Relaxed structures from a DFT study of interstitial H at the intrinsic stacking fault on (111) in BN (F-43m)

They can include metastable forms and reference structures, such as a clean host or a free molecule. Learned potentials proposed many of the starting structures, and made any amorphous part.

A guest at one site (B132HN132, charge +1), relaxed in r2SCAN:
265
Lattice="7.6573 -4.4209 0 0 8.8419 0 0 0 22.9619" pbc="T T T"
N 3.834 -2.212 1.544
N 6.386 -2.212 1.545
N 0.005 -0.001 1.544
N 2.558 -0.002 1.544
N 5.11 -0.001 1.544
N 1.281 2.209 1.544
N 3.834 2.209 1.544
N 6.386 2.209 1.544
N 0.005 4.419 1.545
N 2.558 4.419 1.544
N 5.11 4.42 1.545
N 1.281 6.63 1.544
B 5.111 -2.949 2.063
B 1.282 -0.739 2.063
B 3.835 -0.739 2.063
B 6.387 -0.739 2.063
B 0.006 1.472 2.063
B 2.558 1.472 2.063
B 5.111 1.472 2.063
B 1.282 3.682 2.063
B 3.835 3.682 2.063
B 6.387 3.682 2.063
B 0.006 5.893 2.063
B 2.558 5.892 2.063
N 5.113 -2.951 3.629
N 1.285 -0.74 3.628
N 3.837 -0.741 3.628
N 6.389 -0.74 3.629
N 0.008 1.47 3.628
N 2.561 1.47 3.628
N 5.114 1.47 3.628
N 1.284 3.68 3.628
N 3.837 3.681 3.628
N 6.389 3.681 3.628
N 0.008 5.891 3.628
N 2.561 5.89 3.628
B 6.39 -3.688 4.144
B 2.562 -1.478 4.143
B 5.114 -1.478 4.145
B 1.285 0.733 4.144
B 3.838 0.733 4.143
B 6.39 0.733 4.145
B 0.009 2.943 4.144
B 2.561 2.943 4.144
B 5.114 2.944 4.144
B 1.285 5.153 4.144
B 3.837 5.154 4.144
B 0.009 7.364 4.144
N 6.392 -3.689 5.714
N 2.564 -1.48 5.711
N 5.117 -1.479 5.715
N 1.287 0.731 5.712
N 3.841 0.732 5.711
N 6.392 0.732 5.714
N 0.011 2.942 5.714
N 2.564 2.941 5.712
N 5.117 2.943 5.712
N 1.287 5.15 5.712
N 3.839 5.152 5.714
N 0.011 7.363 5.712
B 3.84 -2.217 6.227
B 6.393 -2.217 6.228
B 0.011 -0.006 6.225
B 2.566 -0.007 6.223
B 5.117 -0.005 6.227
B 1.288 2.205 6.225
B 3.843 2.206 6.224
B 6.393 2.206 6.227
B 0.011 4.415 6.227
B 2.563 4.414 6.227
B 5.116 4.416 6.227
B 1.288 6.622 6.223
N 3.842 -2.219 7.8
N 6.397 -2.219 7.804
N 0.014 -0.008 7.798
N 2.569 -0.009 7.791
N 5.119 -0.007 7.8
N 1.291 2.203 7.798
N 3.847 2.205 7.792
N 6.396 2.206 7.801
N 0.012 4.413 7.801
N 2.564 4.411 7.8
N 5.118 4.415 7.801
N 1.29 6.618 7.791
B 5.118 -2.954 8.312
B 3.844 -0.745 8.309
B 6.394 -0.744 8.313
B 0.018 1.464 8.309
B 2.576 1.469 8.296
B 5.121 1.469 8.311
B 1.287 3.676 8.312
B 3.842 3.676 8.312
B 6.395 3.68 8.313
B 0.014 5.887 8.311
B 2.566 5.883 8.309
B 1.294 8.087 8.296
N 5.12 -2.952 9.89
N 3.845 -0.745 9.884
N 6.394 -0.746 9.89
N 0.03 1.458 9.901
N 2.585 1.467 9.86
N 5.124 1.47 9.885
N 1.284 3.673 9.893
N 3.841 3.675 9.887
N 6.396 3.685 9.894
N 0.014 5.888 9.887
N 2.567 5.878 9.883
N 1.301 8.078 9.857
B 1.351 0.697 10.331
B 6.393 -3.681 10.395
B 5.115 -1.477 10.405
B 3.854 0.732 10.399
B 6.395 0.735 10.405
B 0.009 2.937 10.4
B 2.563 2.94 10.403
B 5.118 2.944 10.409
B 1.286 5.149 10.409
B 3.839 5.146 10.404
B 2.575 7.343 10.395
B 0.015 7.361 10.4
N 1.454 0.608 11.898
N 6.368 -3.66 12.009
N 5.1 -1.466 11.996
N 7.64 -1.455 12.006
N 3.848 0.74 11.987
N 6.384 0.749 11.991
H 0.47 0.766 11.988
N 2.549 2.938 11.988
N 5.116 2.954 11.994
N 1.278 5.148 11.993
N 3.829 5.143 11.991
N 2.582 7.322 11.986
N 0.017 7.372 11.987
B 3.833 -0.738 12.522
B 6.347 -0.687 12.534
B 2.589 1.481 12.519
B 5.112 1.483 12.523
B 1.283 3.689 12.537
B 3.834 3.679 12.525
B 6.387 3.679 12.54
B 0.005 5.894 12.524
B 2.559 5.872 12.523
B 5.05 5.908 12.537
B 1.336 8.025 12.512
B 7.331 -2.718 12.681
N 7.609 -2.911 14.108
N 1.277 -0.733 14.08
N 3.823 -0.731 14.094
N 6.367 -0.715 14.104
N 2.542 1.478 14.082
N 5.099 1.483 14.095
N 7.653 1.481 14.095
N 1.27 3.691 14.101
N 3.822 3.686 14.096
N 6.378 3.692 14.1
N 2.546 5.895 14.096
N 5.083 5.901 14.103
B 2.552 -1.472 14.626
B 5.091 -1.462 14.635
B 1.281 0.736 14.607
B 3.825 0.741 14.624
B 6.372 0.755 14.632
B 2.547 2.953 14.626
B 5.095 2.951 14.629
B 7.655 2.951 14.624
B 1.271 5.168 14.629
B 3.812 5.159 14.632
B 6.346 5.153 14.65
B 7.648 -1.432 14.654
N 2.547 -1.468 16.177
N 5.098 -1.467 16.182
N 7.649 -1.461 16.187
N 1.265 0.745 16.161
N 3.822 0.743 16.176
N 6.375 0.747 16.182
N 2.546 2.951 16.177
N 5.099 2.953 16.18
N 7.654 2.954 16.176
N 1.27 5.165 16.181
N 3.82 5.161 16.183
N 6.369 5.163 16.185
B 7.651 -4.417 16.703
B 3.822 -2.206 16.709
B 6.372 -2.202 16.712
B 2.547 0.005 16.701
B 5.099 0.008 16.708
B 7.651 0.013 16.714
B 1.272 2.217 16.704
B 3.823 2.215 16.706
B 6.376 2.218 16.708
B 2.546 4.426 16.709
B 5.094 4.424 16.713
B 1.272 6.637 16.707
N 7.654 -4.416 18.257
N 3.824 -2.206 18.261
N 6.377 -2.206 18.261
N 2.547 0.005 18.255
N 5.101 0.005 18.26
N 7.653 0.006 18.263
N 1.272 2.214 18.257
N 3.825 2.214 18.26
N 6.378 2.216 18.261
N 2.548 4.424 18.261
N 5.1 4.425 18.263
N 1.273 6.636 18.26
B 5.101 -2.943 18.787
B 7.654 -2.943 18.785
B 1.273 -0.732 18.784
B 3.825 -0.732 18.785
B 6.377 -0.732 18.787
B 2.549 1.477 18.784
B 5.102 1.478 18.786
B 7.654 1.479 18.787
B 1.273 3.688 18.786
B 3.825 3.687 18.787
B 6.378 3.688 18.786
B 2.549 5.898 18.786
N 5.104 -2.945 20.342
N 7.656 -2.945 20.341
N 1.275 -0.734 20.34
N 3.827 -0.734 20.341
N 6.38 -0.734 20.342
N 2.551 1.476 20.34
N 5.104 1.477 20.342
N 7.657 1.477 20.342
N 1.275 3.686 20.341
N 3.827 3.686 20.342
N 6.381 3.687 20.341
N 2.551 5.897 20.342
B 6.381 -3.682 20.865
B 2.552 -1.471 20.864
B 5.104 -1.471 20.865
B 1.276 0.739 20.864
B 3.828 0.739 20.864
B 6.381 0.739 20.865
B 0 2.949 20.865
B 2.552 2.949 20.865
B 5.105 2.95 20.865
B 1.276 5.16 20.865
B 3.828 5.16 20.865
B 0 7.371 20.865
N 6.383 -3.683 22.424
N 2.554 -1.473 22.423
N 5.107 -1.473 22.423
N 1.278 0.737 22.423
N 3.831 0.737 22.423
N 6.383 0.738 22.424
N 0.002 2.948 22.423
N 2.554 2.948 22.423
N 5.107 2.948 22.424
N 1.278 5.158 22.424
N 3.831 5.158 22.424
N 0.002 7.369 22.424
B 3.831 -2.21 22.944
B 6.384 -2.21 22.944
B 0.003 0 22.944
B 2.555 0 22.944
B 5.108 0 22.944
B 1.279 2.21 22.944
B 3.831 2.211 22.944
B 6.384 2.211 22.945
B 0.003 4.421 22.945
B 2.555 4.421 22.945
B 5.108 4.421 22.945
B 1.279 6.632 22.944

A guest at one site (B132HN132, charge +1), relaxed in r2SCAN:
265
Lattice="7.6573 -4.4209 0 0 8.8419 0 0 0 22.9619" pbc="T T T"
N 3.829 -2.211 1.544
N 6.381 -2.211 1.543
N 0 0 1.543
N 2.552 0 1.544
N 5.105 0 1.543
N 1.276 2.21 1.543
N 3.829 2.21 1.543
N 6.381 2.21 1.543
N 0 4.42 1.543
N 2.552 4.42 1.543
N 5.105 4.42 1.543
N 1.276 6.631 1.544
B 1.276 -0.738 2.065
B 3.829 -0.738 2.065
B 6.381 -0.738 2.065
B 0 1.473 2.065
B 2.552 1.473 2.065
B 5.105 1.473 2.065
B 1.276 3.683 2.065
B 3.829 3.683 2.065
B 6.381 3.683 2.065
B 0 5.894 2.065
B 2.552 5.894 2.065
B 5.105 5.894 2.065
N 3.829 -0.739 3.627
N 6.381 -0.739 3.627
N 0 1.471 3.627
N 2.552 1.471 3.627
N 5.105 1.471 3.627
N 1.276 3.682 3.627
N 3.829 3.682 3.627
N 6.381 3.682 3.627
N 0 5.892 3.627
N 2.552 5.892 3.627
N 5.105 5.892 3.627
N 1.276 8.103 3.627
B 5.105 -1.477 4.146
B 1.276 0.734 4.146
B 3.829 0.734 4.146
B 6.381 0.734 4.146
B 0 2.944 4.146
B 2.552 2.944 4.146
B 5.105 2.944 4.146
B 1.276 5.155 4.146
B 3.829 5.155 4.146
B 6.381 5.155 4.146
B 0 7.365 4.146
B 2.552 7.365 4.146
N 5.105 -1.478 5.711
N 1.276 0.732 5.712
N 3.829 0.732 5.712
N 6.381 0.732 5.712
N 0 2.943 5.711
N 2.552 2.943 5.711
N 5.105 2.943 5.711
N 1.276 5.153 5.711
N 3.829 5.153 5.711
N 6.381 5.153 5.712
N 0 7.364 5.711
N 2.552 7.364 5.711
B 6.381 -2.216 6.228
B 2.552 -0.005 6.228
B 5.105 -0.005 6.228
B 1.276 2.205 6.228
B 3.829 2.205 6.228
B 6.381 2.205 6.228
B 0 4.416 6.228
B 2.552 4.416 6.228
B 5.105 4.416 6.228
B 1.276 6.626 6.227
B 3.829 6.626 6.227
B 0 8.837 6.228
N 6.381 -2.217 7.797
N 2.552 -0.007 7.796
N 5.105 -0.007 7.797
N 1.276 2.204 7.797
N 3.829 2.204 7.797
N 6.381 2.204 7.797
N 0.001 4.414 7.797
N 2.552 4.414 7.797
N 5.104 4.414 7.797
N 1.276 6.624 7.796
N 3.829 6.624 7.796
N -0.001 8.835 7.797
B 3.829 -0.744 8.31
B 6.382 -0.744 8.311
B -0.001 1.467 8.31
B 2.552 1.467 8.31
B 5.105 1.467 8.31
B 1.277 3.677 8.31
B 3.828 3.677 8.31
B 6.38 3.677 8.311
B 0 5.887 8.31
B 2.552 5.888 8.31
B 5.105 5.887 8.31
B 1.276 8.097 8.31
N 3.83 -0.747 9.88
N 6.383 -0.746 9.883
N -0.001 1.466 9.882
N 2.552 1.465 9.883
N 5.105 1.466 9.882
N 1.278 3.675 9.885
N 3.827 3.675 9.885
N 6.379 3.675 9.883
N 0 5.885 9.882
N 2.552 5.887 9.881
N 5.105 5.886 9.882
N 1.275 8.095 9.88
B 5.107 -1.484 10.398
B 1.273 0.725 10.394
B 3.832 0.725 10.394
B 6.381 0.728 10.4
B 0.002 2.939 10.4
B 2.552 2.936 10.398
B 5.103 2.939 10.4
B 7.655 2.937 10.398
B 6.381 5.149 10.4
B 1.277 5.151 10.398
B 3.828 5.151 10.398
B 2.552 7.36 10.397
N 5.11 -1.486 11.982
N 1.273 0.72 11.977
N 3.831 0.72 11.977
N 6.38 0.727 11.986
N 0.006 2.94 11.992
N 2.552 2.933 12.003
N 5.099 2.94 11.992
N 7.652 2.935 11.982
N 6.382 5.148 11.986
N 1.277 5.151 11.986
N 3.828 5.151 11.986
N 2.552 7.357 11.984
B 3.836 -0.759 12.501
B 6.384 -0.746 12.509
B 2.552 1.444 12.476
B 0.002 1.463 12.506
B 5.103 1.463 12.506
B 7.652 1.465 12.504
B 1.28 3.683 12.498
B 3.825 3.684 12.498
B 6.378 3.675 12.509
B 2.552 5.891 12.503
B 5.111 5.886 12.504
B 1.269 8.083 12.501
N 2.552 1.244 14.04
N 5.119 -2.952 14.091
N 3.853 -0.786 14.087
N 6.391 -0.748 14.092
N 0.011 1.459 14.089
N 5.094 1.459 14.089
N 7.643 1.469 14.091
N 1.276 3.712 14.096
N 3.829 3.712 14.096
N 6.371 3.673 14.092
N 2.552 5.9 14.093
N 1.252 8.056 14.087
B 5.123 -1.492 14.618
B 7.655 -1.486 14.627
B 1.234 0.645 14.608
B 3.871 0.645 14.608
B 6.38 0.726 14.618
B 5.107 2.935 14.627
B 7.639 2.929 14.618
B 6.382 5.146 14.618
B 1.254 5.211 14.625
B 3.85 5.211 14.625
B 2.552 7.356 14.619
H 2.552 1.966 14.731
B 2.552 3.362 14.718
N 6.382 -3.683 16.178
N 2.552 -1.469 16.178
N 5.11 -1.472 16.179
N 1.277 0.734 16.168
N 3.828 0.734 16.168
N 6.381 0.738 16.178
N 0 2.949 16.177
N 5.105 2.949 16.177
N 7.652 2.949 16.179
N 2.552 2.987 16.174
N 1.272 5.178 16.184
N 3.833 5.178 16.184
B 3.833 -2.194 16.712
B 6.378 -2.21 16.708
B 2.552 -0.001 16.705
B 5.11 0 16.707
B 7.652 0.007 16.709
B 1.257 2.214 16.7
B 3.848 2.214 16.7
B 6.384 2.211 16.708
B 5.11 4.428 16.709
B 7.652 4.421 16.707
B 2.552 4.479 16.737
B 1.271 6.648 16.712
N 1.278 2.216 18.25
N 3.827 2.216 18.25
N 3.829 -2.202 18.263
N 6.382 -2.207 18.26
N 0 0.004 18.259
N 2.552 0.005 18.258
N 5.105 0.004 18.259
N 6.38 2.214 18.26
N 0 4.425 18.259
N 2.552 4.434 18.266
N 5.105 4.425 18.259
N 1.275 6.64 18.263
B 5.105 -2.942 18.789
B 7.656 -2.944 18.786
B 1.276 -0.731 18.789
B 3.829 -0.731 18.789
B 6.38 -0.733 18.788
B 2.552 1.477 18.782
B 5.106 1.477 18.786
B 1.273 3.69 18.787
B 3.832 3.69 18.787
B 6.382 3.688 18.788
B -0.001 5.9 18.789
B 2.552 5.909 18.795
N 5.105 -2.944 20.341
N 1.276 -0.732 20.342
N 3.829 -0.732 20.342
N 6.381 -0.734 20.341
N 0.001 1.477 20.339
N 2.552 1.478 20.337
N 5.104 1.477 20.339
N 1.276 3.687 20.339
N 3.829 3.687 20.339
N 6.381 3.687 20.341
N 0 5.898 20.341
N 2.552 5.9 20.344
B 6.381 -3.681 20.867
B 2.552 -1.469 20.869
B 5.105 -1.47 20.868
B 1.276 0.74 20.866
B 3.828 0.74 20.866
B 6.381 0.74 20.867
B 2.552 2.95 20.865
B 0 2.95 20.866
B 5.105 2.95 20.866
B 1.276 5.161 20.867
B 3.829 5.161 20.867
B 0 7.372 20.868
N 6.381 -3.682 22.422
N 2.552 -1.472 22.424
N 5.105 -1.472 22.423
N 1.277 0.739 22.422
N 3.828 0.739 22.422
N 6.381 0.738 22.422
N 0 2.949 22.422
N 2.552 2.949 22.422
N 5.105 2.949 22.422
N 1.276 5.159 22.423
N 3.829 5.159 22.423
N 0 7.37 22.423
B 3.829 -2.209 22.947
B 6.381 -2.209 22.947
B 0 0.001 22.947
B 2.552 0.002 22.947
B 5.105 0.001 22.947
B 1.276 2.212 22.946
B 3.829 2.212 22.946
B 6.381 2.212 22.947
B 0 4.422 22.946
B 2.552 4.422 22.946
B 5.105 4.422 22.946
B 1.276 6.633 22.947

A guest at one site (B132HN132, charge +1), relaxed in r2SCAN:
265
Lattice="7.6573 -4.4209 0 0 8.8419 0 0 0 22.9619" pbc="T T T"
N 6.382 -2.212 1.54
N 2.553 -0.002 1.54
N 5.105 -0.001 1.54
N 1.277 2.209 1.54
N 3.829 2.209 1.541
N 6.382 2.209 1.541
N 0.001 4.42 1.541
N 2.553 4.419 1.541
N 5.105 4.419 1.541
N 1.277 6.63 1.54
N 3.829 6.63 1.54
N 0.001 8.84 1.54
B 5.106 -2.948 2.061
B 1.278 -0.738 2.061
B 3.83 -0.738 2.061
B 6.382 -0.738 2.061
B 0.001 1.473 2.061
B 2.554 1.472 2.062
B 5.106 1.473 2.061
B 1.278 3.683 2.061
B 3.83 3.683 2.062
B 6.383 3.683 2.061
B 0.001 5.894 2.061
B 2.554 5.893 2.061
N 5.109 -2.947 3.623
N 1.28 -0.737 3.623
N 3.832 -0.737 3.623
N 6.385 -0.737 3.623
N 0.004 1.474 3.623
N 2.556 1.474 3.623
N 5.109 1.474 3.623
N 1.28 3.684 3.623
N 3.832 3.684 3.623
N 6.385 3.684 3.623
N 0.004 5.895 3.623
N 2.556 5.895 3.623
B 6.386 -3.684 4.142
B 2.557 -1.473 4.142
B 5.109 -1.473 4.142
B 1.281 0.737 4.142
B 3.833 0.737 4.142
B 6.385 0.737 4.142
B 0.004 2.948 4.142
B 2.557 2.948 4.142
B 5.109 2.948 4.142
B 1.281 5.158 4.142
B 3.833 5.158 4.142
B 0.005 7.369 4.142
N 6.388 -3.682 5.707
N 2.559 -1.472 5.707
N 5.112 -1.472 5.707
N 1.283 0.738 5.707
N 3.835 0.738 5.707
N 6.388 0.739 5.707
N 0.007 2.949 5.707
N 2.559 2.949 5.707
N 5.112 2.949 5.707
N 1.283 5.16 5.707
N 3.835 5.159 5.707
N 0.007 7.37 5.707
B 3.836 -2.209 6.223
B 6.389 -2.209 6.223
B 0.008 0.002 6.223
B 2.56 0.002 6.223
B 5.113 0.002 6.223
B 1.283 2.213 6.223
B 3.836 2.213 6.222
B 6.389 2.213 6.222
B 0.007 4.423 6.223
B 2.56 4.423 6.223
B 5.113 4.423 6.222
B 1.284 6.634 6.223
N 3.839 -2.208 7.792
N 6.391 -2.208 7.793
N 0.01 0.003 7.793
N 2.562 0.003 7.792
N 5.115 0.002 7.792
N 1.286 2.214 7.792
N 3.839 2.214 7.79
N 6.392 2.214 7.79
N 0.009 4.425 7.792
N 2.562 4.425 7.792
N 5.116 4.424 7.791
N 1.286 6.635 7.793
B 5.116 -2.944 8.306
B 1.287 -0.733 8.306
B 3.839 -0.736 8.304
B 6.392 -0.734 8.306
B 0.011 1.477 8.306
B 2.563 1.477 8.303
B 5.118 1.478 8.302
B 1.285 3.689 8.304
B 3.84 3.689 8.303
B 6.392 3.688 8.305
B 0.011 5.899 8.305
B 2.563 5.898 8.306
N 5.118 -2.943 9.878
N 1.288 -0.731 9.881
N 3.841 -0.735 9.874
N 6.394 -0.734 9.879
N 0.014 1.477 9.881
N 2.567 1.479 9.873
N 5.122 1.478 9.871
N 1.286 3.69 9.875
N 3.843 3.692 9.872
N 6.394 3.689 9.878
N 0.013 5.9 9.878
N 2.564 5.9 9.88
B 6.393 -3.681 10.395
B 2.563 -1.468 10.395
B 5.118 -1.471 10.395
B 1.292 0.744 10.391
B 3.852 0.738 10.379
B 6.397 0.74 10.393
B 0.012 2.95 10.395
B 2.567 2.962 10.38
B 5.118 2.952 10.391
B 1.288 5.163 10.395
B 3.841 5.165 10.394
B 0.011 7.373 10.394
N 6.395 -3.681 11.985
N 2.559 -1.465 11.99
N 5.116 -1.47 11.982
N 3.864 0.741 11.953
N 6.402 0.739 11.978
N 1.304 0.752 11.996
N 0.013 2.945 11.989
N 2.573 2.969 11.956
N 5.119 2.953 11.979
N 1.289 5.161 11.983
N 3.842 5.167 11.981
N 0.011 7.375 11.985
B 2.624 1.515 12.429
B 5.113 -2.941 12.504
B 1.279 -0.728 12.493
B 3.843 -0.732 12.498
B 6.393 -0.736 12.507
B 0.013 1.472 12.498
B 5.137 1.477 12.494
B 1.287 3.687 12.502
B 3.844 3.699 12.498
B 6.387 3.687 12.503
B 0.015 5.895 12.503
B 2.562 5.9 12.507
N 2.747 1.555 13.996
N 7.632 -2.956 14.105
N 3.835 -0.725 14.084
N 6.389 -0.742 14.09
H 2.132 0.768 14.074
N 5.158 1.473 14.084
N 1.282 3.674 14.086
N 3.834 3.696 14.086
N 6.371 3.68 14.092
N 0.012 5.886 14.09
N 2.553 5.903 14.09
N 5.096 5.898 14.089
N 1.249 8.102 14.108
B 2.563 -1.477 14.629
B 5.109 -1.474 14.616
B 7.656 -1.466 14.627
B 3.927 0.745 14.608
B 6.403 0.729 14.616
B 5.106 2.946 14.616
B 7.616 2.906 14.629
B 2.561 2.977 14.616
B 6.322 5.146 14.626
B 1.283 5.157 14.617
B 3.824 5.163 14.616
B 0.925 0.575 14.772
N 5.099 -1.478 16.175
N 7.65 -1.476 16.178
N 1.242 0.723 16.19
N 3.827 0.736 16.163
N 6.379 0.729 16.177
N 2.543 2.935 16.168
N 5.095 2.941 16.176
N 7.639 2.933 16.185
N 6.358 5.148 16.185
N 1.272 5.153 16.175
N 3.819 5.153 16.176
N 2.547 7.364 16.175
B 6.368 -2.212 16.708
B 2.555 -0.016 16.697
B 5.103 -0.007 16.704
B 7.651 -0.001 16.707
B 1.26 2.22 16.706
B 3.822 2.205 16.702
B 6.365 2.196 16.711
B 2.544 4.417 16.704
B 5.084 4.412 16.71
B 7.607 4.392 16.742
B 1.269 6.62 16.707
B 3.825 6.624 16.706
N 2.545 -0.004 18.249
N 6.373 -2.215 18.259
N 5.098 -0.005 18.257
N 7.651 -0.005 18.259
N 1.268 2.205 18.254
N 3.82 2.204 18.255
N 6.371 2.203 18.262
N 2.545 4.414 18.257
N 5.094 4.414 18.262
N 7.642 4.411 18.269
N 1.269 6.626 18.257
N 3.822 6.626 18.257
B 7.647 -2.95 18.788
B 3.823 -0.742 18.783
B 6.374 -0.741 18.786
B 2.546 1.469 18.782
B 5.096 1.467 18.787
B 7.65 1.468 18.787
B 1.269 3.681 18.786
B 3.819 3.678 18.787
B 6.365 3.674 18.795
B 2.547 5.888 18.785
B 5.097 5.889 18.787
B 1.271 8.097 18.786
N 7.652 -2.951 20.339
N 3.823 -0.741 20.337
N 6.376 -0.741 20.339
N 2.547 1.469 20.336
N 5.098 1.469 20.34
N 7.652 1.469 20.34
N 1.271 3.679 20.339
N 3.822 3.679 20.34
N 6.374 3.679 20.343
N 2.547 5.89 20.338
N 5.099 5.89 20.34
N 1.272 8.101 20.337
B 5.1 -1.477 20.864
B 7.653 -1.477 20.865
B 1.272 0.733 20.864
B 3.824 0.733 20.864
B 6.376 0.733 20.865
B 2.547 2.943 20.864
B 5.098 2.942 20.867
B 7.653 2.943 20.865
B 1.272 5.154 20.865
B 3.824 5.153 20.865
B 6.376 5.154 20.866
B 2.548 7.364 20.864
N 5.102 -1.476 22.42
N 7.655 -1.476 22.42
N 1.274 0.734 22.42
N 3.826 0.734 22.42
N 6.379 0.734 22.421
N 2.55 2.944 22.42
N 5.102 2.944 22.422
N 7.655 2.944 22.42
N 1.274 5.155 22.42
N 3.826 5.155 22.42
N 6.379 5.155 22.421
N 2.55 7.365 22.42
B 6.379 -2.213 22.944
B 2.551 -0.003 22.943
B 5.103 -0.003 22.944
B 7.656 -0.003 22.944
B 1.274 2.208 22.944
B 3.826 2.208 22.944
B 6.379 2.208 22.944
B 2.551 4.418 22.944
B 5.103 4.418 22.944
B 7.656 4.418 22.944
B 1.275 6.629 22.944
B 3.827 6.629 22.944
